Relaxed structures from a DFT study of the aqueous oxidation of the Si-Si bond of SiH3-SiH3 (a cluster model of silicon) by H2O2 with H3O⁺; 3 further explicit waters, its parts already together, one-step oxidation

They can include metastable forms and fragments. Learned potentials proposed many of the starting structures.

The reactants' complex (17 H, 6 O and 2 Si atoms, charge +1, singlet), relaxed in B3LYP-D4 in a continuum of water:
25
pbc="F F F"
Si 2.516 -1.567 -0.399
Si 0.26 -2.168 -0.635
O -1.859 0.218 2.993
O -2.532 -0.508 1.953
O -2.592 0.724 -0.527
O 1.206 1.309 -2.355
O 0.413 1.321 1.876
O -0.423 2.037 -0.492
H 3.243 -2.611 0.371
H 3.168 -1.42 -1.726
H 2.634 -0.279 0.336
H 0.15 -3.515 -1.257
H -0.461 -1.193 -1.493
H -0.4 -2.21 0.696
H -1.057 0.589 2.542
H -2.099 -1.383 1.965
H -1.311 1.502 -0.563
H -2.558 0.021 -1.195
H -2.584 0.255 0.342
H 0.86 0.567 -2.878
H 1.359 2.021 -2.998
H 0.712 2.057 2.435
H 1.166 0.707 1.839
H 0.211 1.735 -1.234
H -0.022 1.79 0.403

The products' complex (17 H, 6 O and 2 Si atoms, charge +1, singlet), relaxed in B3LYP-D4 in a continuum of water:
25
pbc="F F F"
Si 0.939 -0.481 -2.202
Si -0.823 -2.506 -0.635
O -0.381 -1.098 -1.403
O -2.339 0.933 -1.178
O -0.488 -0.334 2.257
O 2.132 0.131 1.507
O 1.131 2.506 0.485
O -1.265 1.76 1.009
H 2.168 -0.794 -1.433
H 1.027 -1.084 -3.553
H 0.746 0.981 -2.301
H 0.233 -2.898 0.326
H -2.101 -2.242 0.057
H -0.999 -3.577 -1.645
H 1.326 2.604 -0.461
H -1.775 0.154 -1.367
H -0.575 -0.289 3.222
H 0.48 -0.271 2.073
H 2.787 0.235 2.216
H 2.532 -0.5 0.886
H -1.039 0.914 1.552
H -1.738 1.454 0.153
H 1.605 1.688 0.771
H -3.238 0.584 -1.073
H -0.345 2.133 0.739
